Relaxed point defects in Cu2GaAlTe4 (I-4)

Each is one defect in a periodic cell, named by the atoms that it adds and removes. Nearby atoms may have rearranged, and its site needn't be the most stable one. Unless it was free, the lattice is the bulk crystal's, which may come from another functional.

Zn in place of one Al atom (Al11Cu24Ga12Te48Zn, charge -1), relaxed in r2SCAN+rVV10:
96
Lattice="-9.0138 -9.0138 -5.9779 9.0138 -9.0138 -5.9779 6.0092 -6.0092 11.9557" pbc="T T T"
Te 1.429 -16.526 -10.457
Cu -0.001 -15.015 -8.958
Te -1.492 -16.469 -7.466
Te 1.499 -13.572 -7.463
Cu -2.992 -15.005 -5.981
Cu 3.005 -15.045 -5.989
Ga 6.002 -12.022 -5.96
Cu 2.996 -9.016 -5.975
Ga 0.046 -18.002 -5.945
Ga -0.045 -12.043 -5.942
Te 4.443 -19.543 -4.475
Te 1.576 -16.514 -4.473
Te -1.571 -13.532 -4.466
Te 4.432 -13.529 -4.484
Te -4.452 -10.508 -4.474
Te 1.564 -10.524 -4.478
Te 7.576 -10.511 -4.474
Te -1.563 -7.528 -4.486
Te 4.443 -7.525 -4.474
Cu 2.995 -18.025 -3.002
Zn 0.007 -15.024 -2.991
Al 5.992 -15.029 -2.987
Cu -3.003 -12.02 -3.002
Cu 3.008 -12.025 -2.973
Cu 9.007 -12.032 -2.99
Al -6.016 -9.015 -2.987
Al 0.003 -9.031 -2.986
Al 6.021 -9.003 -2.974
Cu -2.996 -6.012 -2.999
Cu 2.999 -6.024 -2.985
Te 1.502 -19.465 -1.494
Te 4.494 -16.581 -1.49
Te -4.496 -13.466 -1.485
Te 1.499 -13.458 -1.51
Te 7.5 -13.467 -1.492
Te -1.5 -10.589 -1.491
Te 4.516 -10.568 -1.5
Te 10.507 -10.581 -1.506
Te -4.496 -7.456 -1.509
Te 1.499 -7.464 -1.489
Te -1.506 -4.563 -1.494
Te 4.501 -4.573 -1.508
Cu 5.993 -18.032 -0.004
Ga 2.98 -14.978 -0.02
Ga 9.015 -15.021 0.008
Cu 0.023 -12.029 -0.006
Cu 6.007 -12.013 0.007
Ga -3.005 -9.028 0
Ga 3.017 -9.014 0.016
Cu -0.005 -6.012 -0.002
Ga 3.009 -3.01 0.003
Te 4.559 -19.527 1.509
Te 1.441 -16.527 1.486
Te 7.444 -16.537 1.492
Te -1.443 -13.519 1.489
Te 4.576 -13.521 1.508
Te 10.577 -13.513 1.508
Te 1.436 -10.516 1.504
Te 7.451 -10.509 1.494
Te -1.444 -7.51 1.501
Te 4.586 -7.506 1.498
Te 1.44 -4.52 1.496
Al 2.992 -18.013 2.989
Al 9 -18.034 2.999
Cu -0.003 -15.023 2.978
Cu 6.016 -15.028 2.988
Cu 12.01 -15.027 2.998
Al -3 -12.029 2.978
Al 3.006 -12.019 2.985
Al 9.008 -12.004 2.99
Cu -0.002 -9.014 2.993
Cu 6.011 -9.014 3.009
Al 3.024 -6.007 2.992
Te -1.502 -16.473 4.475
Te 4.512 -16.466 4.475
Te 10.508 -16.473 4.488
Te 1.499 -13.582 4.475
Te 7.513 -13.577 4.481
Te 13.517 -13.578 4.482
Te -1.509 -10.46 4.482
Te 4.497 -10.464 4.482
Te 1.506 -7.567 4.481
Te 7.524 -7.58 4.468
Cu 2.999 -15.031 5.969
Ga -0.002 -12.022 5.98
Ga 6.009 -12.015 5.983
Ga 12.007 -12.016 5.984
Cu 3.002 -9.014 5.981
Cu 8.993 -9.015 5.975
Ga 6.04 -6.057 5.954
Cu 3.002 -3.007 5.972
Te 1.56 -10.512 7.481
Te 7.577 -10.522 7.487
Te 4.437 -7.511 7.483
Al 6.003 -9.017 8.96
Cu 6.01 -6.014 11.948

Zn in place of one Al atom (Al5Cu12Ga6Te24Zn, charge -1), relaxed in HSE06:
48
Lattice="9.0138 3.0046 5.9779 3.0046 9.0138 -5.9779 -3.0046 9.0138 5.9779" pbc="T T T"
Cu 2.992 12.017 -2.978
Te 1.507 4.539 -1.489
Te 4.506 7.456 -1.504
Te 1.494 10.537 -1.49
Te 7.518 10.548 -1.518
Te 4.506 13.485 -1.489
Cu 0.002 6.013 -0.001
Ga 3.046 9.022 0.017
Cu 0.003 12.034 -0.002
Cu 6.015 11.996 -0.009
Ga 2.963 15.001 0.025
Te 1.46 1.496 1.517
Te 4.53 4.509 1.492
Te 1.473 7.511 1.5
Te 7.486 7.508 1.513
Te 4.556 10.512 1.488
Te 10.54 10.524 1.494
Te 1.454 13.514 1.496
Te 7.47 13.515 1.499
Te 4.534 16.513 1.5
Al 2.997 6.002 2.993
Cu 0.01 9.019 3.004
Cu 5.993 9.011 2.974
Zn 3.014 12.019 2.996
Al 9.005 12.014 2.998
Cu -0.007 15.017 2.961
Cu 6.007 15.021 3.001
Al 3.002 18.01 2.993
Te 7.518 4.472 4.472
Te -1.503 7.55 4.473
Te 4.499 7.545 4.481
Te 1.508 10.465 4.489
Te 7.506 10.477 4.483
Te 4.515 13.572 4.488
Te 7.517 16.494 4.47
Ga 6.004 6.004 5.978
Cu -3.001 9.015 5.977
Cu 2.986 9.011 5.985
Ga 0.017 11.972 5.964
Ga 6.002 12.062 5.964
Cu 3.023 15.022 5.98
Ga 6.006 18.022 5.975
Te 7.544 7.513 7.478
Te 4.485 10.516 7.464
Te 7.565 13.521 7.484
Cu 3.01 12.021 8.943
Al 6.009 9.026 8.971
Al 6.031 15.024 8.969

Zn in place of one Al atom (Al5Cu12Ga6Te24Zn, atomic moments summing to 0.8 μB), relaxed in HSE06:
48
Lattice="9.0138 3.0046 5.9779 3.0046 9.0138 -5.9779 -3.0046 9.0138 5.9779" pbc="T T T"
Cu 3.005 9.013 -5.97
Cu 2.995 12.016 -2.971
Te 1.5 4.546 -1.487
Te 4.517 7.449 -1.503
Te 1.488 10.544 -1.49
Te 7.508 10.553 -1.516
Te 4.516 13.477 -1.488
Cu 0.005 6.011 0.009
Ga 3.046 9.021 -0.004
Cu 0.002 12.031 0.005
Cu 6.016 11.993 0
Ga 2.968 15.001 -0.003
Te 1.452 1.504 1.514
Te 4.539 4.501 1.496
Te 1.471 7.523 1.501
Te 7.481 7.516 1.515
Te 4.561 10.501 1.494
Te 10.547 10.513 1.497
Te 1.446 13.53 1.495
Te 7.464 13.521 1.503
Te 4.534 16.502 1.503
Al 2.999 6.003 2.983
Cu 0.017 9.016 3.012
Cu 6.003 9.014 2.984
Zn 3.008 12.017 2.964
Al 9.008 12.013 2.985
Cu -0.005 15.016 2.973
Cu 6.004 15.018 3.006
Al 2.998 18.015 2.98
Te 7.521 4.467 4.478
Te -1.514 7.559 4.475
Te 4.495 7.552 4.483
Te 1.519 10.462 4.499
Te 7.517 10.473 4.49
Te 4.498 13.577 4.492
Te 7.522 16.486 4.477
Ga 6.005 12.058 5.95
Ga 6.005 6.006 5.967
Cu 2.99 9.007 5.995
Ga 0.012 11.978 5.957
Cu 3.025 15.021 5.991
Ga 6.003 18.025 5.963
Te 7.55 7.504 7.481
Te 4.474 10.527 7.467
Te 7.571 13.515 7.491
Al 6.009 9.024 8.952
Cu 3.01 12.021 8.956
Al 6.025 15.023 8.963
